Relaxed structures from a DFT study of the reaction Al* + BCl3(g) → [1 B in Al's place]* + AlCl3(g) at a top Al atom (originally bonded to 3 O) on bare α-Al2O3(0001)

They can include metastable forms and reference structures, such as a clean host or a free molecule. Learned potentials proposed many of the starting structures, and made any amorphous part.

A slab (Al55BO84), relaxed in r2SCAN+rVV10 with the first 35 atoms held:
140
Lattice="12.5758 0 0 -6.2879 10.891 0 0 0 27.5" pbc="T T F"
Al 0.001 0 6
Al 8.085 1.556 6
Al 3.594 3.112 6
Al -0.897 4.668 6
Al 7.187 6.224 6
Al 2.696 7.78 6
Al -1.796 9.335 6
O 11.002 0.59 6.137
O 1.299 1.069 6.137
O 3.871 1.453 6.137
O 6.511 2.146 6.137
O 9.383 2.625 6.137
O -0.621 3.009 6.137
O 2.019 3.702 6.137
O 4.892 4.181 6.137
O 7.464 4.565 6.137
O -2.472 5.258 6.137
O 0.401 5.737 6.137
O 2.972 6.121 6.137
O 5.612 6.814 6.137
O -4.091 7.293 6.137
O -1.519 7.677 6.137
O 1.121 8.369 6.137
O 3.994 8.848 6.137
O 6.565 9.233 6.137
O -3.37 9.925 6.137
O -0.498 10.404 6.137
O 2.074 10.789 6.137
Al 5.391 1.038 7.002
Al 0.899 2.594 7.002
Al 8.984 4.149 7.002
Al 4.492 5.705 7.002
Al 0.001 7.261 7.002
Al -4.491 8.817 7.002
Al 3.594 10.373 7.002
Al 2.696 0.519 7.288
Al 10.78 2.075 7.281
Al 6.29 3.631 7.281
Al 1.797 5.188 7.285
Al -2.694 6.741 7.281
Al 5.39 8.297 7.285
Al 0.9 9.854 7.285
O 4.277 0.064 8.288
O 6.792 0.565 8.287
O 9.599 0.922 8.27
O -0.214 1.618 8.289
O 2.299 2.116 8.288
O 5.103 2.49 8.289
O 7.869 3.169 8.267
O 10.39 3.674 8.267
O 0.608 4.044 8.287
O 3.371 4.729 8.284
O 5.881 5.23 8.27
O 8.692 5.605 8.268
O -1.105 6.296 8.27
O 1.404 6.787 8.282
O 4.202 7.158 8.282
O 6.975 7.84 8.287
O -3.089 8.34 8.289
O -0.284 8.72 8.284
O 2.482 9.395 8.283
O 5 9.89 8.284
O -4.777 10.268 8.288
Al 8.1 1.553 9.167
Al 3.588 3.114 9.18
Al -0.901 4.682 9.167
Al 7.177 6.213 9.167
Al 2.696 7.779 9.181
Al -1.791 9.34 9.181
Al -6.285 10.885 9.181
Al 5.4 1.048 9.589
Al 0.886 2.597 9.589
Al 8.984 4.15 9.573
Al 4.487 5.708 9.584
Al 0.006 7.264 9.584
Al -4.486 8.803 9.589
Al 3.594 10.367 9.584
O 9.21 2.501 10.409
O 7.443 4.778 10.409
O -2.278 5.169 10.409
O 8.376 0.105 10.477
O 11.179 0.47 10.478
O 1.111 0.981 10.493
O 3.888 1.661 10.493
O 6.701 2.053 10.497
O -0.635 3.221 10.497
O 2.178 3.583 10.494
O 4.7 4.088 10.478
O 0.215 5.645 10.477
O 2.98 6.326 10.484
O 5.785 6.698 10.477
O 8.31 7.174 10.497
O -1.503 7.89 10.478
O 1.294 8.261 10.485
O 3.813 8.753 10.485
O 6.589 9.429 10.494
O -3.199 9.807 10.493
O -0.679 10.326 10.494
Al 10.744 2.083 11.449
Al 6.314 3.658 11.448
Al -2.683 6.707 11.449
Al 2.696 0.519 11.485
Al 1.775 5.185 11.482
Al 5.404 8.28 11.481
Al 0.909 9.875 11.482
Al -0.01 0.018 11.767
Al 8.12 1.607 11.756
Al 3.615 3.114 11.767
Al -0.958 4.672 11.756
Al 7.214 6.169 11.756
Al 2.696 7.78 11.762
Al -1.805 9.317 11.767
O 7.91 3.267 12.518
O 10.285 3.66 12.518
O 8.757 5.52 12.518
O 6.996 0.502 12.633
O 9.62 1.141 12.607
O -0.429 1.57 12.616
O 2.484 2.009 12.634
O 5.168 2.7 12.616
B 8.984 4.149 12.57
O 0.561 4.251 12.633
O 3.184 4.631 12.631
O 6.06 5.103 12.607
O -1.304 6.204 12.607
O 1.572 6.67 12.627
O 4.219 7.361 12.627
O 6.819 7.695 12.633
O -2.94 8.178 12.616
O -0.275 8.932 12.63
O 2.297 9.308 12.627
O 5.179 9.777 12.63
O -4.776 10.481 12.634
O -2.196 10.849 12.634
Al 5.396 1.029 12.747
Al 0.904 2.602 12.748
Al -4.5 8.817 12.747
Al 4.489 5.7 12.759
Al -0.002 7.267 12.756
Al 3.601 10.372 12.757
